Relaxed surfaces of ScN2Zr (P4/nmm)

Miller indices refer to the conventional cell with roughly a = 3.2 Å, c = 9.1 Å. A slab's termination, or an adsorbate's site, needn't be the most stable one. Unless it was free, the lattice is the bulk crystal's, which may come from another functional.

A (001) slab (8 N, 4 Sc and 4 Zr atoms), relaxed in r2SCAN:
16
Lattice="3.2117 0 0 0 3.2117 0 0 0 30.8085" pbc="T T F"
N 0.803 0.803 7.481
Zr 2.409 2.409 7.607
N 2.409 2.409 9.707
Sc 0.803 0.803 9.804
N 0.803 0.803 11.999
Sc 2.409 2.409 11.968
Zr 0.803 0.803 14.216
N 2.409 2.409 14.248
N 0.803 0.803 16.56
Zr 2.409 2.409 16.592
Sc 0.803 0.803 18.841
N 2.409 2.409 18.81
Sc 2.409 2.409 21.004
N 0.803 0.803 21.101
Zr 0.803 0.803 23.202
N 2.409 2.409 23.328

A (110) slab (20 N, 10 Sc and 10 Zr atoms), relaxed in r2SCAN:
40
Lattice="4.5421 0 0 0 9.0786 0 0 0 24.0842" pbc="T T F"
N 2.271 1.146 7.535
N 0 3.384 7.483
N 2.271 5.695 7.483
N 0 7.932 7.535
Sc 0 1.1 7.594
Zr 2.271 3.357 7.603
Zr 0 5.721 7.603
Sc 2.271 7.979 7.594
N 2.271 3.357 9.737
N 0 5.722 9.737
N 0 1.126 9.75
Sc 2.271 1.096 9.802
Zr 0 3.379 9.803
Zr 2.271 5.699 9.803
Sc 0 7.982 9.802
N 2.271 7.953 9.75
Sc 0 1.104 12.042
N 2.271 1.122 12.042
N 0 3.342 12.042
Zr 2.271 3.375 12.042
Zr 0 5.704 12.042
N 2.271 5.736 12.042
N 0 7.956 12.042
Sc 2.271 7.975 12.042
N 0 1.126 14.334
Sc 2.271 1.096 14.283
Zr 0 3.379 14.282
N 2.271 3.357 14.347
N 0 5.722 14.347
Zr 2.271 5.699 14.282
Sc 0 7.982 14.283
N 2.271 7.953 14.334
Sc 0 1.1 16.49
N 2.271 1.146 16.549
Zr 2.271 3.357 16.481
Zr 0 5.721 16.481
N 0 7.932 16.549
Sc 2.271 7.979 16.49
N 0 3.384 16.601
N 2.271 5.695 16.601
